Relaxed structures from a DFT study of these cases:
- an inhibitor layer of ethanethiol (bound by EtSH → C2H5S* + ½ H2) on bare Cu(111)
- a full inhibitor layer of ethanethiol (bound by EtSH → C2H5S* + ½ H2) on bare Cu(111)

They can include metastable forms and reference structures, such as a clean host or a free molecule. Learned potentials proposed many of the starting structures, and made any amorphous part.

A slab (C16Cu108H40S8), relaxed in r2SCAN+rVV10 with the first 54 atoms held:
172
Lattice="13.0813 0 0 -6.5407 11.3288 0 0 0 25" pbc="T T F"
Cu 2.907 0 6
Cu 7.267 0 6
Cu 11.628 0 6
Cu 0.727 1.259 6
Cu 5.087 1.259 6
Cu 9.448 1.259 6
Cu -1.454 2.518 6
Cu 2.907 2.518 6
Cu 7.267 2.518 6
Cu 0.727 3.776 6
Cu 5.087 3.776 6
Cu 9.448 3.776 6
Cu -1.454 5.035 6
Cu 2.907 5.035 6
Cu 7.267 5.035 6
Cu -3.634 6.294 6
Cu 0.727 6.294 6
Cu 5.087 6.294 6
Cu -1.454 7.553 6
Cu 2.907 7.553 6
Cu 7.267 7.553 6
Cu -3.634 8.811 6
Cu 0.727 8.811 6
Cu 5.087 8.811 6
Cu -5.814 10.07 6
Cu -1.453 10.07 6
Cu 2.907 10.07 6
Cu 1.454 0 8.056
Cu 5.814 0 8.056
Cu 10.174 0 8.056
Cu -0.727 1.259 8.056
Cu 3.634 1.259 8.056
Cu 7.994 1.259 8.056
Cu 1.454 2.518 8.056
Cu 5.814 2.518 8.056
Cu 10.174 2.518 8.056
Cu -0.727 3.776 8.056
Cu 3.634 3.776 8.056
Cu 7.994 3.776 8.056
Cu -2.907 5.035 8.056
Cu 1.454 5.035 8.056
Cu 5.814 5.035 8.056
Cu -0.727 6.294 8.056
Cu 3.634 6.294 8.056
Cu 7.994 6.294 8.056
Cu -2.907 7.553 8.056
Cu 1.454 7.553 8.056
Cu 5.814 7.553 8.056
Cu -5.087 8.811 8.056
Cu -0.727 8.811 8.056
Cu 3.634 8.811 8.056
Cu -2.907 10.07 8.056
Cu 1.454 10.07 8.056
Cu 5.814 10.07 8.056
Cu 2.171 1.245 10.13
Cu 6.518 1.243 10.128
Cu 10.903 1.257 10.124
Cu 0 2.528 10.114
Cu 4.354 2.511 10.095
Cu 8.711 2.522 10.089
Cu 2.17 3.747 10.111
Cu 6.538 3.746 10.109
Cu 10.9 3.755 10.117
Cu 0.002 5.027 10.099
Cu 4.363 5.025 10.106
Cu 8.692 5.009 10.132
Cu -2.182 6.29 10.065
Cu 2.168 6.3 10.1
Cu 6.539 6.292 10.109
Cu 0.015 7.536 10.119
Cu 4.36 7.533 10.095
Cu 8.705 7.533 10.07
Cu -2.208 8.806 10.106
Cu 2.177 8.813 10.119
Cu 6.529 8.798 10.143
Cu -4.366 10.066 10.096
Cu -0.011 10.065 10.079
Cu 4.36 10.068 10.093
Cu -2.181 11.298 10.097
Cu 2.188 11.326 10.116
Cu 6.545 11.311 10.097
Cu 5.063 1.218 12.144
Cu 0.74 1.281 12.142
Cu 9.461 1.3 12.141
Cu 5.092 3.729 12.142
Cu 2.92 5.041 12.077
Cu -1.475 5.08 12.097
Cu -3.618 6.269 12.097
Cu -1.486 7.522 12.092
Cu 2.897 7.502 12.131
Cu -3.655 8.757 12.137
Cu 0.73 8.812 12.138
Cu 5.089 8.811 12.142
Cu -3.625 11.267 12.137
Cu 0.735 11.312 12.128
Cu 5.102 11.29 12.128
Cu 7.221 2.454 12.167
Cu -1.436 2.62 12.185
Cu 2.909 2.575 12.167
Cu 0.75 3.803 12.195
Cu 9.482 3.816 12.189
Cu 7.27 5.008 12.171
Cu 0.714 6.331 12.216
Cu 5.086 6.341 12.159
Cu 7.295 7.491 12.17
Cu -1.503 9.992 12.163
Cu -5.795 10.112 12.16
Cu 2.92 10.156 12.16
S 3.548 1.316 13.933
S 12.314 1.26 13.891
S 8.616 2.481 13.945
S 5.727 5.11 13.947
S 3.57 8.824 13.891
S -0.114 9.967 13.945
S 7.867 8.834 13.963
S 0.7 5.058 14.089
H 2.848 4.221 14.822
H 2.828 5.989 14.779
H -3.144 9.678 14.894
H 8.313 0.346 15.01
H 5.262 2.594 15.034
H -3.251 7.912 15.024
H -0.632 7.866 15.011
C 2.26 5.106 15.081
H 7.403 6.38 15.104
H 5.558 0.845 15.164
H 9.971 0.956 15.206
H 0.953 2.312 15.173
H 7.714 4.632 15.216
H 1.082 8.276 15.165
C -3.798 8.847 15.169
H 5.27 9.869 15.216
H 1.01 0.548 15.334
C 8.914 1.221 15.271
C 4.804 1.629 15.262
C 6.951 5.407 15.309
H 5.357 8.106 15.322
C 0.067 8.668 15.256
C 0.352 1.419 15.354
C 4.681 8.961 15.363
C -0.453 1.519 16.632
C 4.134 1.611 16.621
C 8.545 1.791 16.625
H -1.109 2.391 16.61
C 1.929 5.141 16.561
C -4.337 8.985 16.58
C 3.863 8.998 16.637
C -0.192 9.273 16.621
H 3.179 9.85 16.637
H 7.488 2.064 16.662
H 3.375 2.393 16.7
C 6.252 5.365 16.653
H 5.481 6.135 16.725
H -1.196 9.701 16.677
H -4.889 9.92 16.698
H 3.65 0.649 16.809
H 12.012 0.631 16.787
H 5.775 4.396 16.82
H 1.344 6.03 16.81
H 3.269 8.088 16.753
H 8.07 8.162 16.827
H 0.524 10.068 16.84
H 9.134 2.682 16.853
H 1.348 4.265 16.858
H 2.851 5.159 17.15
H -3.515 8.979 17.301
H 8.735 1.05 17.408
H 4.877 1.775 17.408
H -0.101 8.508 17.397
H 0.221 1.618 17.489
H 6.976 5.528 17.457
H 4.523 9.088 17.505
